Relaxed structures from a DFT study of the (11-22)[1-100] symmetric tilt grain boundary in hcp Hf

They can include metastable forms and reference structures, such as a clean host or a free molecule. Learned potentials proposed many of the starting structures, and made any amorphous part.

One form of the boundary (Hf40), relaxed in r2SCAN:
{"group": "Pbcm", "cell": {"a": 5.54, "b": 5.975, "c": 27.469}, "sites": [["Hf", "4c", 0.0832, 0.75, 0], ["Hf", "4d", 0.4295, 0.5393, 0.25], ["Hf", "8e", 0.08, 0.0372, 0.5983], ["Hf", "8e", 0.0806, 0.1872, 0.1951], ["Hf", "8e", 0.4173, 0.6784, 0.6476], ["Hf", "8e", 0.4183, 0.1087, 0.0491]]}

One form of the boundary (Hf40), relaxed in r2SCAN:
{"group": "Pcca", "cell": {"a": 27.228, "b": 5.54, "c": 5.975}, "sites": [["Hf", "4c", 0, 0.4155, 0.25], ["Hf", "4d", 0.25, 0, 0.4974], ["Hf", "8f", 0.0496, 0.082, 0.8909], ["Hf", "8f", 0.099, 0.4242, 0.5354], ["Hf", "8f", 0.1503, 0.0919, 0.1982], ["Hf", "8f", 0.1966, 0.4147, 0.7845]]}

One form of the boundary (Hf40), relaxed in r2SCAN:
{"group": "Pbca", "cell": {"a": 5.54, "b": 5.975, "c": 27.193}, "sites": [["Hf", "8c", 0.1555, 0.5141, 0.2291], ["Hf", "8c", 0.1591, 0.5298, 0.9252], ["Hf", "8c", 0.1698, 0.0868, 0.1233], ["Hf", "8c", 0.1721, 0.6768, 0.5248], ["Hf", "8c", 0.2165, 0.2251, 0.8255]]}

The cleaved cell (Hf40, net moment 2.5 μB), relaxed in r2SCAN:
40
Lattice="5.54 0 0 0 5.9747 0 0 0 40.1934" pbc="T T F"
Hf 0.443 1.089 7.395
Hf 5.092 4.077 7.395
Hf 3.305 0.245 8.581
Hf 2.23 3.233 8.581
Hf 5.071 2.478 9.917
Hf 0.464 5.465 9.917
Hf 2.336 1.553 11.263
Hf 3.199 4.54 11.263
Hf 5.071 0.698 12.642
Hf 0.464 3.686 12.642
Hf 3.238 2.853 13.964
Hf 2.297 5.841 13.964
Hf 0.444 1.998 15.33
Hf 5.091 4.985 15.33
Hf 3.206 1.132 16.679
Hf 2.329 4.12 16.679
Hf 0.5 0.244 18.039
Hf 5.035 3.231 18.039
Hf 2.319 2.545 19.359
Hf 3.215 5.532 19.359
Hf 5.356 1.417 20.751
Hf 0.179 4.405 20.751
Hf 3.293 2.972 22.236
Hf 2.242 5.959 22.236
Hf 0.521 2.977 23.373
Hf 5.014 5.965 23.373
Hf 2.583 1.413 24.855
Hf 2.952 4.4 24.855
Hf 5.083 2.532 26.253
Hf 0.452 5.52 26.253
Hf 3.271 0.22 27.551
Hf 2.264 3.207 27.551
Hf 0.409 1.113 28.931
Hf 5.126 4.101 28.931
Hf 3.229 2.051 30.282
Hf 2.306 5.039 30.282
Hf 0.534 2.789 31.613
Hf 5.001 5.777 31.613
Hf 2.328 0.659 32.799
Hf 3.207 3.646 32.799

The cleaved cell (Hf40, net moment 2.5 μB), relaxed in r2SCAN:
40
Lattice="5.54 0 0 0 5.9747 0 0 0 40.1934" pbc="T T F"
Hf 3.212 0.389 7.384
Hf 2.323 3.377 7.384
Hf 5.001 2.527 8.572
Hf 0.534 5.515 8.572
Hf 2.301 1.777 9.904
Hf 3.234 4.764 9.904
Hf 5.108 0.846 11.258
Hf 0.427 3.833 11.258
Hf 2.296 0 12.62
Hf 3.239 2.988 12.62
Hf 0.46 2.161 13.957
Hf 5.075 5.148 13.957
Hf 3.18 1.291 15.309
Hf 2.355 4.278 15.309
Hf 0.508 0.308 16.706
Hf 5.027 3.295 16.706
Hf 2.294 2.789 17.969
Hf 3.241 5.777 17.969
Hf 5.537 1.515 19.418
Hf 5.538 4.502 19.418
Hf 3.242 2.79 20.876
Hf 2.293 5.778 20.876
Hf 5.024 0.314 22.13
Hf 0.511 3.301 22.13
Hf 2.352 1.291 23.533
Hf 3.183 4.278 23.533
Hf 5.086 2.158 24.87
Hf 0.449 5.145 24.87
Hf 3.237 0.016 26.244
Hf 2.298 3.003 26.244
Hf 0.461 0.852 27.559
Hf 5.074 3.839 27.559
Hf 3.197 1.706 28.943
Hf 2.338 4.693 28.943
Hf 0.464 2.632 30.287
Hf 5.071 5.62 30.287
Hf 2.23 0.4 31.623
Hf 3.305 3.387 31.623
Hf 5.093 1.243 32.81
Hf 0.442 4.231 32.81
